Relaxed structures from a DFT study of a free-standing 0.98 nm diameter [2-1-10] nanowire of Co (P63/mmc); 18 atoms per repeat

They can include metastable forms, forms that only their symmetry keeps from distorting, and reference structures, such as a clean host or a free molecule. Many lattices were held, and may come from another functional.

A wire (18 Co atoms, net moment 30.4 μB), relaxed in PBEsol:
18
Lattice="2.454 0 0 0 20.4 0 0 -10.2 17.6669" pbc="T F F"
Co 1.227 4.726 4.941
Co 0 2.66 4.983
Co 0 6.803 4.98
Co 1.227 1.94 6.882
Co 0 4.001 6.855
Co 1.227 6.119 6.864
Co 0 8.193 6.893
Co 0 2.563 8.833
Co 1.227 4.678 8.833
Co 0 6.82 8.833
Co 1.227 8.856 8.833
Co 1.227 1.94 10.785
Co 0 4.001 10.812
Co 1.227 6.119 10.803
Co 0 8.193 10.774
Co 0 2.66 12.684
Co 1.227 4.726 12.726
Co 0 6.803 12.687
